Relaxed surfaces of Ta2Sc6C7 (P4332)

Miller indices refer to the conventional cell with roughly a = 9.2 Å. A slab's termination, or an adsorbate's site, needn't be the most stable one. Unless it was free, the lattice is the bulk crystal's, which may come from another functional.

A (100) slab (56 C, 48 Sc and 16 Ta atoms, net moment 2 μB), relaxed in r2SCAN:
120
Lattice="9.2384 0 0 0 9.2384 0 0 0 31.36" pbc="T T F"
Sc 1.202 8.071 7.226
C 1.138 1.092 7.598
Sc 1.364 3.482 7.629
Sc 5.581 3.498 7.606
C 1.274 5.809 7.583
C 5.714 5.845 7.592
Sc 8.086 5.959 7.65
C 3.549 8.005 7.62
C 7.988 8.065 7.603
Sc 8.087 0.949 7.663
Sc 3.471 1.131 7.656
C 5.806 1.069 7.699
C 3.485 3.588 7.694
Ta 3.441 5.839 7.833
Ta 5.727 8.076 7.772
Sc 5.814 5.727 9.821
C 5.762 8.128 9.836
C 3.512 1.234 9.889
Ta 5.805 1.231 9.871
Sc 1.154 1.296 9.865
C 5.715 3.395 9.875
C 1.219 3.455 9.926
Sc 1.125 5.626 9.92
C 3.447 5.747 9.872
C 8.086 5.772 9.901
Sc 7.959 8.061 9.945
C 8.028 1.156 9.971
Ta 3.494 3.462 9.972
Sc 8.091 3.474 10.036
Sc 3.578 8.114 9.952
Sc 3.448 1.144 12.079
C 3.399 3.477 12.133
Ta 8.117 1.115 12.163
C 1.087 1.224 12.215
C 5.831 1.156 12.151
Sc 5.773 3.341 12.234
C 8.144 3.409 12.206
Sc 3.326 5.796 12.211
Sc 8.21 5.778 12.202
C 3.451 8.107 12.213
Sc 5.751 8.216 12.232
Ta 1.182 3.425 12.271
C 1.15 5.723 12.273
C 8.082 8.153 12.278
Sc 1.162 8.094 12.383
C 1.151 3.531 14.445
Sc 8.063 3.466 14.386
C 8.08 1.099 14.479
Sc 1.009 1.162 14.547
Sc 5.909 1.171 14.528
C 5.771 3.458 14.524
Sc 3.476 3.606 14.52
C 8.151 5.841 14.533
Sc 3.465 7.949 14.516
C 1.094 8.027 14.533
Ta 8.035 8.046 14.502
Ta 1.107 5.739 14.566
C 3.408 5.778 14.587
Sc 5.776 5.758 14.646
C 5.839 8.086 14.593
Sc 1.157 8.1 16.714
Sc 8.096 1.014 16.84
C 1.152 1.162 16.836
Sc 1.29 3.449 16.832
Sc 5.628 3.458 16.813
C 1.22 5.772 16.767
C 5.713 5.831 16.827
Sc 8.084 5.908 16.844
C 3.531 8.017 16.827
Ta 5.726 8.118 16.794
C 8.027 8.08 16.773
C 5.77 1.088 16.915
C 3.461 3.521 16.881
Ta 3.416 5.811 16.858
Sc 3.444 1.154 16.974
Sc 5.781 5.764 18.977
Ta 5.801 1.194 19.089
Sc 1.154 1.279 19.126
C 5.706 3.395 19.145
Sc 1.132 5.641 19.128
C 3.463 5.705 19.082
C 8.07 5.75 19.147
C 5.769 8.135 19.087
Sc 7.945 8.061 19.149
C 8.019 1.143 19.227
C 3.525 1.21 19.154
C 1.212 3.463 19.209
Ta 3.498 3.504 19.197
Sc 3.591 8.079 19.158
Sc 8.067 3.475 19.281
Sc 3.472 1.145 21.324
C 5.838 1.164 21.434
Ta 8.113 1.157 21.388
C 3.409 3.463 21.389
Sc 8.197 5.744 21.408
Sc 3.34 5.797 21.415
Sc 5.744 8.232 21.44
C 1.096 1.224 21.485
Sc 5.773 3.323 21.495
Ta 1.186 3.388 21.489
C 8.131 3.385 21.471
C 1.143 5.73 21.524
Sc 1.195 8.131 21.539
C 3.467 8.086 21.459
C 8.066 8.11 21.488
Ta 8.061 8.018 23.527
Ta 1.107 5.781 23.588
C 8.105 1.031 23.666
Sc 5.983 1.137 23.731
Sc 8.09 3.488 23.704
C 1.187 3.55 23.661
Sc 3.468 3.67 23.697
C 8.168 5.853 23.74
Sc 3.467 7.898 23.71
Sc 0.962 1.121 23.754
C 5.757 3.528 23.762
C 3.369 5.793 23.757
C 1.095 8.012 23.768
C 5.893 8.049 23.777
Sc 5.821 5.787 24.134
